Relaxed structures: Hg0.25Cd0.75Te/CdSe0.1875Te0.8125 on Cd0.625Mg0.375Te(001)

Each layer is strained to the substrate's lattice, and an alloy is one quasirandom cell.

Bulk Hg0.25Cd0.75Te, strained in its (001) plane (12 Cd, 4 Hg and 16 Te atoms), relaxed in r2SCAN+rVV10:
32
Lattice="9.191 0 0 0 9.191 0 0 0 13.1409" pbc="T T T"
Hg 9.189 -0.001 0.821
Cd 4.598 4.597 0.821
Cd 9.189 4.596 0.822
Cd 4.597 9.19 0.82
Te 2.3 0 2.46
Te 6.887 0 2.469
Te 2.298 4.595 2.457
Te 6.893 4.595 2.465
Hg 2.298 2.298 4.107
Cd 6.894 2.299 4.107
Hg 2.298 6.893 4.106
Cd 6.894 6.892 4.106
Te 4.601 2.297 5.754
Te 9.186 2.298 5.753
Te 4.601 6.894 5.753
Te 9.187 6.893 5.752
Cd -0.001 0 7.392
Cd 4.596 0 7.393
Cd -0.001 4.595 7.391
Cd 4.597 4.595 7.392
Te 6.894 0 9.036
Te 2.298 4.602 9.029
Te 6.894 4.595 9.035
Te 2.298 9.186 9.03
Hg 2.298 2.298 10.675
Cd 6.892 2.297 10.676
Cd 2.299 6.894 10.677
Cd 6.892 6.893 10.677
Te 4.6 2.298 12.323
Te 9.187 2.302 12.319
Te 0 6.888 12.315
Te 4.595 6.893 12.319

Bulk CdSe0.1875Te0.8125, strained in its (001) plane (CdSe0.1875Te0.8125), relaxed in r2SCAN+rVV10:
{"group": "C2", "cell": {"a": 12.998, "b": 12.998, "c": 12.755, "beta": 90.0}, "sites": [["Cd", "4c", 0.115, 0.125, 0.8755], ["Cd", "4c", 0.1198, 0.1198, 0.368], ["Cd", "4c", 0.1201, 0.8806, 0.1314], ["Cd", "4c", 0.1203, 0.8807, 0.6336], ["Cd", "4c", 0.1205, 0.3688, 0.1162], ["Cd", "4c", 0.1258, 0.3744, 0.6232], ["Cd", "4c", 0.126, 0.6254, 0.8773], ["Cd", "4c", 0.1262, 0.6254, 0.3748], ["Se", "2a", 0, 0.2459, 0], ["Se", "4c", 0.0006, 0.0021, 0.7525], ["Te", "2a", 0, 0.754, 0], ["Te", "2b", 0, 0.2461, 0.5], ["Te", "2b", 0, 0.7539, 0.5], ["Te", "4c", 0.0005, 0.498, 0.2475], ["Te", "4c", 0.246, 0.0001, 0.5003], ["Te", "4c", 0.2462, 0.9997, 0.999], ["Te", "4c", 0.248, 0.2505, 0.2483], ["Te", "4c", 0.2481, 0.2497, 0.7531]]}

A superlattice of the two layers (41 Cd, 7 Hg, 5 Se and 43 Te atoms), relaxed in r2SCAN:
96
Lattice="9.191 0 0 0 9.191 0 0 0 38.8497" pbc="T T T"
Hg 9.187 0.044 0.809
Cd 0.019 4.498 0.755
Cd 4.579 4.584 0.835
Cd 4.602 0.014 0.858
Te 6.917 4.578 2.421
Te 2.287 0.022 2.469
Te 6.904 0.022 2.476
Te 2.276 4.575 2.457
Hg 2.297 2.302 4.135
Cd 6.9 2.318 4.113
Hg 2.278 6.892 4.087
Cd 6.914 6.88 4.071
Te 4.606 6.892 5.717
Te 4.609 2.303 5.764
Te 9.182 2.302 5.774
Te 9.182 6.892 5.755
Cd 0 4.601 7.405
Cd 4.596 4.61 7.389
Cd -0.001 9.188 7.401
Cd 4.597 9.181 7.384
Te 2.302 4.608 9.035
Te 6.889 4.6 9.041
Te 2.302 9.183 9.035
Te 6.889 9.187 9.04
Hg 2.297 2.301 10.684
Cd 6.889 2.297 10.677
Cd 2.298 6.895 10.694
Cd 6.89 6.894 10.687
Te 4.603 2.303 12.333
Te 9.182 2.308 12.332
Te 4.596 6.887 12.331
Te 9.186 6.88 12.328
Cd 4.609 4.597 13.984
Cd 9.177 4.598 13.994
Cd 4.596 9.189 13.961
Hg 9.19 9.188 13.972
Te 2.302 4.601 15.606
Te 2.305 9.185 15.605
Te 6.881 9.183 15.616
Te 6.889 4.599 15.658
Hg 2.301 2.3 17.245
Cd 6.891 2.275 17.271
Hg 2.315 6.89 17.265
Cd 6.877 6.912 17.292
Te 0.008 2.274 18.895
Te 4.587 2.272 18.91
Te 0.009 6.918 18.904
Te 4.587 6.914 18.961
Cd 4.6 4.57 20.538
Cd 9.184 4.594 20.489
Cd 0.099 0.002 20.571
Cd 4.496 0.023 20.615
Se 2.277 0.028 22.126
Te 6.913 0.027 22.116
Te 2.276 4.571 22.134
Te 6.914 4.569 22.171
Cd 2.289 6.988 23.609
Cd 2.204 2.208 23.706
Cd 6.904 6.92 23.734
Cd 6.998 2.27 23.827
Se 0.043 2.257 25.308
Te 4.562 2.261 25.285
Te 0.042 6.928 25.312
Te 4.557 6.933 25.292
Cd 0.018 4.499 26.785
Cd 0.093 0.09 26.897
Cd 4.583 4.592 26.865
Cd 4.499 0.008 26.976
Se 2.277 0.013 28.461
Te 6.911 0.016 28.453
Te 2.278 4.584 28.472
Te 6.915 4.586 28.462
Cd 2.299 2.202 30
Cd 2.291 6.991 29.98
Cd 6.891 2.286 30.113
Cd 6.9 6.912 30.093
Te 0.038 2.259 31.685
Te 4.557 2.257 31.687
Te 0.038 6.937 31.683
Te 4.557 6.934 31.69
Cd 0.026 4.6 33.25
Cd 4.567 4.586 33.274
Cd 0.093 0.001 33.38
Cd 4.499 0.012 33.402
Se 2.282 0.032 34.927
Te 6.905 0.027 34.911
Te 2.283 4.574 34.928
Te 6.906 4.566 34.873
Cd 2.299 6.993 36.399
Cd 2.186 2.209 36.511
Cd 6.888 6.884 36.473
Cd 7.008 2.302 36.585
Se 0.021 2.283 38.088
Te 4.578 2.288 38.054
Te 0.019 6.889 38.065
Te 4.573 6.906 38.078
